Relaxed structures from a DFT study of these cases:
- an O vacancy with added F near the interface of amorphous HfO2 on amorphous InGaZnO4
- an O vacancy near the interface of amorphous HfO2 on amorphous InGaZnO4

They can include metastable forms and reference structures, such as a clean host or a free molecule. Learned potentials proposed many of the starting structures, and made any amorphous part.

A periodic cell (Ga20Hf40In20O159Zn20, charge +2), relaxed in r2SCAN:
259
Lattice="11 0 0 0 11 0 0 0 26.3517" pbc="T T T"
O 7.854 1.04 0.044
O 6.049 8.402 0.122
In 1.726 9.321 0.238
O 5.181 0.082 0.458
O 4.376 5.714 0.457
Ga 0.875 4.367 0.724
O 3.433 8.268 0.696
In 9.485 2.189 0.867
O 10.374 5.613 0.874
Zn 5.239 2.023 0.992
O 0.212 7.978 1.135
O 7.629 9.783 1.543
Zn 6.981 7.523 1.619
O 7.195 5.447 1.692
In 4.84 9.574 1.831
O 0.744 10.32 1.849
In 1.89 1.067 1.887
In 9.698 9.58 1.862
O 0.832 2.907 2.026
O 1.846 5.413 1.992
Zn 7.269 0.6 2.067
O 3.669 2.172 2.189
Ga 9.012 5.53 2.224
In 3.656 6.601 2.248
O 6.654 2.434 2.328
O 8.79 7.47 2.323
Ga 0.668 6.809 2.503
O 9.257 0.887 2.639
O 9.247 3.684 2.636
O 5.368 7.763 2.816
O 3.207 10.48 2.821
Zn 2.895 3.779 2.887
Zn 6.198 4.211 2.856
O 1.993 7.857 3.189
O 4.513 4.824 3.441
O 5.845 10.884 3.399
Ga 1.617 9.664 3.558
Zn 4.234 0.976 3.703
O 10.465 5.954 3.652
Zn 8.162 2.468 3.826
In 0.106 3.873 3.81
O 10.341 9.313 3.934
O 1.234 0.659 4.094
In 9.128 7.62 4.522
In 10.202 0.399 4.583
O 1.992 4.057 4.637
O 7.656 6.008 4.588
In 5.819 7.194 4.791
Ga 6.848 10.391 4.827
O 3.721 6.749 4.921
O 6.8 3.268 5.032
O 7.306 8.67 5.006
O 8.183 0.672 5.239
O 10.199 2.625 5.182
O 3.756 1.815 5.387
O 2.117 9.503 5.408
In 3.765 4.689 5.517
Ga 7.264 4.801 5.919
Zn 5.483 2.13 6.041
Ga 3.006 8.02 5.977
In 2.049 0.647 6.079
O 5.97 0.08 6.316
O 5.618 5.544 6.383
O 9.901 7.542 6.493
O 10.977 10.753 6.498
O 4.736 8.436 6.693
Zn 0.389 8.826 6.727
Ga 10.638 3.011 6.927
Ga 7.77 0.965 7.087
O 1.802 7.43 7.229
O 0.046 4.758 7.314
O 8.332 4.899 7.425
Ga 4.883 10.111 7.442
Zn 1.754 5.579 7.509
O 1.033 1.927 7.615
O 3.268 4.442 7.633
Ga 9.755 6.098 7.569
O 6.485 2.229 7.699
O 3.171 10.748 7.722
O 9.212 2.149 7.771
Zn 5.402 6.922 7.778
O 8.469 10.595 8.112
In 10.433 0.37 8.449
O 7.057 7.238 8.708
O 0.668 9.513 8.83
In 7.81 3.458 8.933
O 5.75 10.36 9.026
Zn 2.161 2.166 9.121
In 7.558 9.137 9.224
Ga 4.266 4.483 9.289
O 4.333 6.39 9.322
O 10.29 6.639 9.311
Ga 2.44 9.987 9.277
Zn 5.523 1.312 9.372
O 4.012 2.648 9.601
O 6.106 4.466 9.987
Ga 10.942 8.3 10.028
O 3.689 8.901 10.082
O 7.182 1.93 10.236
O 2.242 0.45 10.315
O 10.135 0.943 10.407
O 9.124 3.936 10.516
O 9.32 9.023 10.546
In 6.322 6.55 10.602
Ga 9.571 5.694 10.748
Ga 3.229 7.169 10.717
O 1.538 2.703 10.937
O 2.879 5.227 11.03
O 1.415 7.82 11.066
O 6.559 8.796 11.126
Ga 4.978 9.841 11.164
In 8.31 0.604 11.267
O 5.148 0.666 11.334
Zn 0.698 0.653 11.553
Ga 1.408 4.32 11.647
O 8.17 6.466 11.569
In 3.496 1.865 11.661
Zn 6.274 3.033 11.657
O 10.9 5.262 11.955
O 4.712 6.748 12.041
In 9.506 3.195 12.478
O 4.632 3.562 12.547
In 8.557 8.414 12.451
O 0.363 9.977 12.543
Ga 3.818 5.246 12.799
O 4.282 9.392 12.827
O 7.663 2.206 12.875
Ga 1.107 8.345 12.949
O 8.209 10.558 12.985
O 10.766 1.675 13.159
O 2.633 1.004 13.344
O 2.152 6.666 13.397
O 10.445 7.515 13.401
O 1.595 3.996 13.506
Zn 5.512 8.088 13.5
Zn 10.251 10.74 13.876
O 7.322 7.887 13.968
O 9.743 4.363 14.127
Hf 0.209 5.756 14.11
Zn 3.313 10.32 14.146
Hf 1.432 2.164 14.427
Hf 7.386 0.916 14.621
O 4.247 5.493 14.623
O 1.887 8.806 14.721
O 5.659 2.253 15.14
Zn 8.231 6.92 15.28
Hf 3.013 7.139 15.29
Hf 5.594 4.225 15.433
O 7.345 5.062 15.381
O 4.761 8.155 15.373
O 8.95 10.835 15.372
O 0.65 0.273 15.474
O 8.439 2.296 15.669
O 6.063 10.808 15.727
O 1.519 5.738 15.781
O 2.87 2.617 15.851
O 9.979 6.139 15.858
O 0.15 2.732 15.964
O 3.325 10.697 16.049
Hf 9.18 4.168 16.15
Hf 9.999 1.102 16.543
Hf 4.489 1.243 16.546
Hf 1.34 9.746 16.687
O 7.6 8.008 16.841
Hf 5.869 9.037 16.802
O 2.417 7.851 17.148
O 10.8 8.294 17.125
O 5.374 4.337 17.352
Hf 1.715 3.335 17.484
Hf 0.564 6.449 17.47
O 10.83 4.399 17.555
O 8.238 4.689 17.866
O 10.444 10.624 17.861
O 5.811 1.475 18.045
O 5.145 7.419 17.953
O 9.322 2.059 18.235
Hf 9.065 8.788 18.198
O 3.422 2.268 18.263
Hf 6.693 6.082 18.33
O 2.222 10.297 18.343
O 2.05 5.159 18.522
O 5.071 9.932 18.499
O 7.906 10.392 18.532
O 0.973 2.022 18.712
Hf 3.516 8.515 19.038
Hf 5.152 3.186 19.186
O 8.06 7.249 19.23
Hf 9.797 3.868 19.276
O 10.538 6.117 19.3
Hf 9.633 0.53 19.624
Hf 2.509 0.852 19.706
O 1.618 7.776 19.663
Hf 6.279 0.252 19.764
O 5.77 5.247 19.795
O 9.965 8.861 20.001
O 6.795 2.494 20.168
O 4.513 1.272 20.371
Hf 1.371 5.788 20.388
O 8.538 4.828 20.471
O 0.439 0.186 20.607
O 2.955 9.927 20.612
O 9.623 2.29 20.742
O 0.378 4.072 20.71
O 4.219 7.586 20.664
O 4.088 3.811 20.809
O 8.101 0.171 20.901
Hf 9.242 6.716 20.934
Hf 0.754 9.137 21.067
O 2.218 1.994 21.408
O 5.961 9.929 21.434
Hf 7.529 3.543 21.736
Hf 4.633 5.702 21.655
O 0.154 7.02 21.747
Hf 0.331 2.274 21.881
O 7.882 7.833 21.872
O 2.518 5.922 22.005
Hf 4.091 2.328 22.341
O 6.494 5.19 22.315
Hf 4.154 9.217 22.271
Hf 7.879 9.787 22.399
O 2.062 8.688 22.603
O 10.066 9.544 22.567
O 4.002 0.213 22.839
O 8.949 5.627 22.833
O 6.139 2.421 22.857
O 5.067 7.38 23.095
O 4.132 4.286 23.234
O 8.688 2.906 23.271
O 0.563 0.837 23.443
O 0.386 3.421 23.521
Hf 1.516 6.965 23.479
Hf 7.234 6.72 23.566
O 8.5 0.115 23.997
O 7.234 8.764 24.116
O 3.239 2.109 24.299
Hf 9.671 4.435 24.363
Hf 10.377 10.427 24.379
O 6.102 0.302 24.549
O 3.938 9.258 24.518
Hf 7.274 1.997 24.578
O 0.077 6.028 24.604
O 2.941 6.341 24.717
Hf 4.106 0.235 24.873
O 5.882 5.845 24.901
O 0.601 8.629 24.892
Hf 1.181 2.069 25.001
Hf 3.995 4.355 25.207
O 8.488 6.33 25.245
Hf 4.569 7.419 25.346
O 8.236 3.59 25.643
O 5.564 3.058 25.717
Hf 7.248 10.024 25.792
O 10.771 0.816 25.92
O 10.743 3.352 25.939
Hf 10.145 7.284 25.879
O 9.284 9.252 25.906
O 2.251 3.694 26.013
O 2.361 0.388 26.11
Zn 6.861 4.843 26.246

A periodic cell (Ga20Hf40In20O159Zn20, charge +2), relaxed in r2SCAN:
259
Lattice="11 0 0 0 11 0 0 0 26.3517" pbc="T T T"
O 7.874 1.002 0.064
O 6.074 8.368 0.11
In 1.749 9.291 0.244
O 4.413 5.693 0.431
O 5.212 0.058 0.464
Ga 0.891 4.356 0.729
O 3.462 8.246 0.686
O 10.359 5.575 0.818
In 9.481 2.158 0.887
Zn 5.256 2 0.997
O 0.229 7.939 1.13
O 7.648 9.75 1.541
Zn 7.002 7.51 1.615
O 7.218 5.433 1.669
In 4.854 9.556 1.832
In 1.911 1.042 1.906
In 9.717 9.547 1.855
O 0.765 10.291 1.855
O 1.859 5.426 1.969
Zn 7.28 0.569 2.066
O 0.898 2.912 2.054
O 3.695 2.145 2.198
Ga 9.035 5.51 2.2
In 3.685 6.583 2.213
O 6.675 2.416 2.344
O 8.808 7.446 2.325
Ga 0.702 6.811 2.521
O 9.266 3.667 2.639
O 9.266 0.869 2.656
Zn 6.214 4.205 2.829
O 5.389 7.746 2.81
O 3.225 10.461 2.837
Zn 2.886 3.758 2.853
O 2.027 7.853 3.198
O 4.521 4.809 3.399
O 5.864 10.866 3.405
O 10.486 5.938 3.635
Ga 1.624 9.653 3.561
Zn 4.256 0.96 3.714
Zn 8.158 2.465 3.836
In 0.116 3.86 3.817
O 10.358 9.301 3.934
O 1.242 0.661 4.094
In 9.139 7.604 4.511
In 10.212 0.392 4.585
O 2.006 4.059 4.618
O 7.662 5.999 4.59
In 5.838 7.197 4.791
Ga 6.864 10.386 4.838
O 3.744 6.744 4.916
O 7.327 8.666 5.013
O 6.806 3.265 5.062
O 8.197 0.671 5.247
O 10.209 2.632 5.201
O 3.773 1.794 5.398
O 2.1 9.502 5.41
In 3.799 4.675 5.455
Ga 7.276 4.806 5.938
Ga 3.004 8.02 5.95
In 2.048 0.654 6.082
Zn 5.499 2.118 6.058
O 5.99 0.074 6.33
O 5.624 5.549 6.388
O 9.928 7.544 6.472
O 10.982 10.776 6.51
O 4.724 8.46 6.674
Zn 0.395 8.845 6.724
Ga 10.644 3.039 6.939
Ga 7.803 0.971 7.089
O 1.814 7.436 7.221
O 0.085 4.774 7.355
O 8.378 4.89 7.415
Ga 4.869 10.129 7.441
O 3.287 4.389 7.536
Zn 1.807 5.585 7.475
O 1.036 1.945 7.63
Ga 9.779 6.107 7.551
O 6.51 2.211 7.724
O 3.152 10.738 7.725
O 9.232 2.155 7.785
Zn 5.321 6.938 7.764
O 8.502 10.625 8.144
In 10.467 0.416 8.479
O 7.001 7.315 8.642
O 0.654 9.546 8.841
In 7.827 3.436 8.96
O 5.72 10.388 9.037
Zn 2.174 2.217 9.114
Ga 4.386 4.438 9.087
In 7.538 9.184 9.214
O 4.211 6.345 9.286
O 10.215 6.72 9.3
Ga 2.441 9.975 9.289
Zn 5.58 1.336 9.389
O 4.039 2.654 9.554
O 6.156 4.567 9.701
Ga 10.906 8.352 10.047
O 3.7 8.884 10.088
O 2.251 0.469 10.299
O 7.251 1.886 10.316
O 10.191 1.011 10.465
O 9.207 3.924 10.454
In 6.309 6.573 10.484
O 9.284 9.093 10.588
Ga 9.617 5.678 10.702
Ga 3.195 7.153 10.734
O 1.571 2.762 10.954
O 1.397 7.87 11.042
O 6.58 8.83 11.109
O 2.91 5.295 11.248
Ga 4.986 9.849 11.171
In 8.405 0.481 11.31
O 5.183 0.691 11.378
O 8.146 6.388 11.538
Zn 0.762 0.682 11.612
In 3.474 1.841 11.61
Ga 1.463 4.348 11.764
Zn 6.29 2.602 11.932
O 10.931 5.292 11.906
O 4.835 6.719 12.013
In 9.635 3.116 12.367
O 4.681 3.433 12.48
In 8.566 8.506 12.547
O 0.337 10.026 12.558
Ga 4.088 5.162 12.75
O 4.253 9.381 12.804
O 7.853 2.073 12.925
Ga 1.05 8.388 12.953
O 8.246 10.529 13.103
O 2.64 0.98 13.309
O 10.865 1.718 13.261
O 10.363 7.555 13.288
Zn 7.709 5.847 13.394
O 1.951 6.792 13.46
Zn 5.485 8.075 13.473
O 1.411 4.016 13.606
O 9.39 4.552 13.844
O 7.273 7.636 13.85
Zn 10.428 10.819 14.011
Hf 0.094 5.795 14.063
Zn 3.278 10.306 14.165
Hf 1.578 2.185 14.515
O 6.852 4.609 14.488
O 4.013 5.383 14.585
Hf 7.581 0.983 14.741
O 1.789 8.921 14.775
O 5.851 2.246 15.3
Hf 2.846 7.174 15.313
O 4.694 7.971 15.268
O 9.194 0.04 15.474
O 0.847 0.403 15.58
Hf 5.239 4.144 15.629
O 8.669 2.465 15.729
O 3.247 2.572 15.697
O 9.776 6.109 15.654
Hf 8.528 4.475 15.828
O 1.333 5.813 15.793
O 6.324 10.802 15.781
O 3.738 10.491 16.038
O 0.62 2.895 16.213
Hf 4.696 1.136 16.626
Hf 10.221 1.376 16.675
Hf 5.582 9.121 16.675
Hf 1.176 9.674 16.79
O 6.832 4.982 16.939
O 7.318 8.193 17.05
O 2.438 8.024 17.144
O 10.673 8.171 17.172
Hf 0.023 6.16 17.309
Hf 2.221 3.331 17.488
O 4.344 4.117 17.469
O 9.771 4.483 17.504
O 10.485 10.651 17.797
O 4.913 7.528 17.964
O 5.982 1.601 18.105
Hf 8.951 8.862 18.148
O 3.449 1.873 18.227
Hf 6.541 6.452 18.299
O 9.404 1.951 18.409
O 1.663 5.086 18.381
O 5.04 10.097 18.449
O 2.157 10.335 18.355
O 7.945 10.51 18.66
O 1.056 2.354 18.844
Hf 3.436 8.627 19.031
Hf 5.177 3.215 19.232
O 8.187 7.205 19.201
Hf 10.193 3.642 19.348
O 10.572 6.071 19.346
Hf 9.652 0.386 19.739
O 5.723 5.286 19.662
Hf 6.341 0.325 19.814
Hf 2.533 0.831 19.781
O 1.636 7.857 19.761
O 9.949 9.144 19.946
O 8.643 4.614 20.241
O 6.822 2.534 20.253
Hf 1.387 5.866 20.326
O 4.565 1.336 20.418
O 0.546 0.207 20.646
O 4.243 7.618 20.642
O 3.036 9.985 20.636
O 4.03 3.844 20.77
O 9.752 2.213 20.852
O 0.486 4.12 20.904
Hf 9.245 6.473 20.911
O 8.101 0.232 21.043
Hf 0.711 9.158 21.111
O 6.014 9.874 21.428
O 2.297 1.977 21.495
Hf 4.647 5.724 21.581
O 0.114 7.005 21.723
Hf 7.689 3.538 21.758
O 8.013 7.746 21.871
Hf 0.426 2.252 21.987
O 2.543 5.955 21.963
O 6.533 5.194 22.174
Hf 4.201 9.206 22.257
Hf 4.162 2.346 22.355
Hf 7.923 9.716 22.4
O 2.078 8.683 22.6
O 10.113 9.54 22.583
O 8.933 5.36 22.723
O 4.07 0.215 22.849
O 6.224 2.465 22.899
O 5.108 7.343 23.068
O 4.175 4.295 23.204
O 8.794 2.801 23.336
Hf 1.55 6.942 23.441
O 0.632 0.793 23.51
Hf 7.235 6.662 23.516
O 0.471 3.389 23.625
O 8.519 0.036 24.037
O 7.233 8.707 24.093
O 3.309 2.118 24.335
Hf 9.713 4.374 24.405
Hf 10.408 10.4 24.418
O 3.985 9.232 24.504
O 6.134 0.281 24.557
Hf 7.327 1.961 24.58
O 0.099 6.002 24.556
O 2.964 6.326 24.7
Hf 4.144 0.212 24.87
O 5.912 5.8 24.868
O 0.623 8.608 24.902
Hf 1.232 2.027 25.069
O 8.55 6.287 25.119
Hf 4.009 4.323 25.178
Hf 4.606 7.389 25.319
O 5.588 3.059 25.748
O 8.256 3.564 25.671
Hf 10.175 7.248 25.847
Hf 7.272 9.986 25.78
O 9.296 9.197 25.91
O 10.795 0.766 25.967
O 10.765 3.292 25.989
O 2.276 3.682 26.036
O 2.399 0.361 26.125
Zn 6.827 4.776 26.248

A periodic cell (Ga20Hf40In20O159Zn20, charge +2), relaxed in r2SCAN:
259
Lattice="11 0 0 0 11 0 0 0 26.3517" pbc="T T T"
O 7.914 1.044 0.038
O 6.068 8.405 0.094
In 1.726 9.335 0.23
O 4.356 5.722 0.45
O 5.198 0.09 0.474
Ga 0.857 4.342 0.726
O 3.437 8.281 0.679
In 9.56 2.142 0.914
O 10.371 5.603 0.856
Zn 5.228 2.031 1.002
O 0.217 7.971 1.113
O 7.645 9.783 1.521
Zn 6.982 7.501 1.588
O 7.182 5.432 1.682
In 4.847 9.569 1.826
In 1.892 1.043 1.921
In 9.703 9.558 1.863
O 0.746 10.299 1.853
O 0.744 2.831 1.981
O 1.83 5.359 2.007
Zn 7.264 0.594 2.051
O 3.662 2.157 2.208
Ga 8.998 5.517 2.215
In 3.634 6.603 2.227
O 6.639 2.421 2.333
O 8.791 7.462 2.296
Ga 0.654 6.783 2.473
O 9.237 3.673 2.631
O 9.255 0.864 2.663
O 5.365 7.749 2.784
O 3.21 10.443 2.839
Zn 2.956 3.78 2.903
Zn 6.202 4.204 2.892
O 1.992 7.824 3.143
O 5.859 10.856 3.4
O 4.521 4.878 3.47
O 10.46 5.94 3.634
Ga 1.625 9.613 3.582
Zn 4.244 0.935 3.709
Zn 8.164 2.437 3.816
In 0.113 3.86 3.781
O 10.345 9.287 3.931
O 1.238 0.602 4.102
O 7.675 5.986 4.518
In 9.133 7.6 4.516
In 10.204 0.376 4.596
O 2 3.99 4.601
In 5.8 7.167 4.746
Ga 6.851 10.366 4.838
O 6.796 3.257 4.997
O 3.686 6.799 4.964
O 7.299 8.637 5.007
O 8.183 0.658 5.232
O 10.223 2.631 5.181
O 3.754 1.727 5.392
O 2.082 9.416 5.454
In 3.672 4.776 5.555
Ga 7.283 4.794 5.857
Zn 5.456 2.154 6.024
In 2.046 0.608 6.082
Ga 3.019 7.99 6.14
O 5.99 0.069 6.337
O 5.658 5.57 6.318
O 9.936 7.514 6.483
O 10.976 10.732 6.496
Zn 0.411 8.795 6.747
O 4.775 8.431 6.751
Ga 10.678 3.039 6.916
Ga 7.746 0.954 7.074
O 0.079 4.752 7.444
O 8.345 4.901 7.372
O 1.85 7.431 7.439
Ga 4.892 10.116 7.467
O 1.031 1.907 7.598
O 3.292 4.454 7.588
Ga 9.779 6.093 7.585
O 9.228 2.146 7.729
O 6.478 2.26 7.662
Zn 5.6 6.912 7.728
O 3.169 10.731 7.722
Zn 1.758 5.585 8.034
O 8.468 10.584 8.085
In 10.419 0.381 8.427
In 7.861 3.439 8.84
O 7.21 7.198 8.755
O 0.629 9.534 8.839
Zn 2.088 2.183 9.135
O 5.752 10.371 9.057
In 7.558 9.148 9.22
Ga 4.163 4.503 9.291
O 4.552 6.38 9.26
O 10.24 6.67 9.35
Ga 2.413 9.978 9.258
Zn 5.509 1.343 9.386
O 3.969 2.643 9.574
Ga 10.925 8.32 10.043
O 3.683 8.9 10.036
O 7.265 1.838 10.1
O 6.102 4.417 10.149
O 2.401 5.377 10.087
O 2.206 0.418 10.327
O 10.146 0.948 10.401
O 9.003 3.969 10.544
Ga 3.184 7.135 10.476
In 6.312 6.57 10.625
O 9.295 9.044 10.563
Ga 9.614 5.689 10.794
O 1.392 2.676 10.92
O 1.414 7.894 11.078
O 6.549 8.756 11.113
Ga 4.979 9.832 11.144
In 8.348 0.612 11.283
O 5.116 0.685 11.323
Zn 6.721 3.182 11.471
Ga 1.672 4.336 11.541
Zn 0.674 0.593 11.578
In 3.417 1.826 11.594
O 8.175 6.387 11.726
O 0.008 5.146 11.881
O 4.519 6.745 11.858
O 3.539 3.962 12.139
In 9.781 3.209 12.396
In 8.606 8.506 12.476
O 0.196 9.927 12.562
O 7.717 2.278 12.812
Ga 1.062 8.332 12.927
O 4.371 9.451 12.873
Ga 3.723 5.548 12.976
O 8.032 10.573 12.979
O 10.702 1.57 13.187
O 2.574 0.994 13.304
O 10.467 7.404 13.327
O 2.177 6.587 13.39
O 1.255 3.886 13.591
Zn 5.661 8.395 13.721
Zn 8.058 6.002 13.86
O 7.384 7.761 13.931
Zn 10.192 10.725 13.947
O 9.478 4.57 13.958
Hf 0.291 5.668 14.12
Zn 3.291 10.348 14.147
Hf 1.385 2.096 14.487
Hf 7.298 0.966 14.585
O 1.884 8.794 14.648
O 4.35 5.582 14.694
O 5.522 2.257 15.102
O 7.276 4.924 15.282
O 8.831 10.852 15.35
Hf 3.064 7.26 15.369
O 0.554 0.285 15.488
Hf 5.518 4.201 15.549
O 4.802 8.251 15.485
O 8.346 2.321 15.659
O 5.997 10.839 15.715
O 1.671 5.746 15.796
O 2.817 2.61 15.885
O 10.998 2.775 15.914
O 10.179 5.967 15.858
O 3.17 10.748 16.041
Hf 9.165 4.21 16.135
Hf 9.874 1.133 16.524
Hf 4.467 1.168 16.603
Hf 1.266 9.767 16.728
O 7.548 7.787 16.95
Hf 6.024 9.113 16.993
O 10.786 8.246 17.087
O 2.415 7.924 17.165
O 5.381 4.442 17.434
Hf 0.546 6.391 17.415
Hf 1.715 3.317 17.532
O 10.842 4.333 17.644
O 8.234 4.691 17.825
O 10.323 10.591 17.77
O 5.868 1.575 18.029
O 5.164 7.57 18.09
Hf 9.019 8.701 18.138
O 9.263 1.965 18.273
O 3.435 2.281 18.299
Hf 6.759 6.177 18.298
O 7.529 10.095 18.267
O 4.869 10.156 18.423
O 2.083 10.315 18.397
O 2.07 5.144 18.528
O 0.942 1.969 18.714
Hf 3.513 8.58 19.061
Hf 5.202 3.258 19.224
Hf 9.784 3.743 19.285
O 10.563 6.206 19.291
O 8.124 7.241 19.329
Hf 6.295 0.309 19.7
Hf 9.848 0.429 19.651
Hf 2.566 0.86 19.744
O 1.664 7.804 19.71
O 5.788 5.341 19.802
O 10.008 9.147 19.895
O 6.833 2.55 20.21
O 4.571 1.315 20.391
O 8.55 4.766 20.433
Hf 1.368 5.806 20.357
O 3.015 9.973 20.624
O 8.15 0.081 20.679
O 0.587 0.216 20.686
O 0.346 4.099 20.704
O 4.241 7.656 20.701
O 9.721 2.197 20.753
O 4.123 3.853 20.82
Hf 9.26 6.605 20.968
Hf 0.782 9.145 21.072
O 2.27 2.062 21.399
O 6.004 9.969 21.413
Hf 4.644 5.756 21.628
O 0.142 7.059 21.742
Hf 7.54 3.606 21.801
Hf 0.384 2.3 21.908
O 7.98 7.827 21.895
O 2.517 5.941 21.978
O 6.487 5.241 22.321
Hf 4.196 9.248 22.282
Hf 7.917 9.794 22.331
Hf 4.129 2.367 22.357
O 10.107 9.589 22.524
O 2.097 8.702 22.6
O 4.037 0.25 22.849
O 8.918 5.533 22.805
O 6.171 2.462 22.896
O 5.093 7.411 23.11
O 4.141 4.315 23.234
O 8.749 2.879 23.26
O 0.603 0.852 23.453
O 0.432 3.443 23.542
Hf 1.531 6.979 23.462
Hf 7.229 6.751 23.582
O 8.517 0.138 23.936
O 7.244 8.81 24.066
O 3.265 2.139 24.314
Hf 9.688 4.424 24.374
Hf 10.39 10.438 24.36
O 3.962 9.284 24.52
O 6.123 0.33 24.575
Hf 7.336 1.991 24.578
O 0.076 6.04 24.57
O 2.941 6.353 24.704
Hf 4.129 0.258 24.884
O 5.888 5.865 24.913
O 0.613 8.642 24.872
Hf 1.205 2.063 25.02
Hf 3.983 4.358 25.202
O 8.504 6.369 25.205
Hf 4.566 7.428 25.343
O 8.215 3.625 25.597
O 5.553 3.085 25.751
Hf 7.265 10.024 25.774
O 10.8 0.786 25.917
O 10.728 3.325 25.929
Hf 10.157 7.295 25.853
O 9.291 9.259 25.867
O 2.243 3.699 26.022
O 2.386 0.403 26.123
Zn 6.806 4.797 26.258
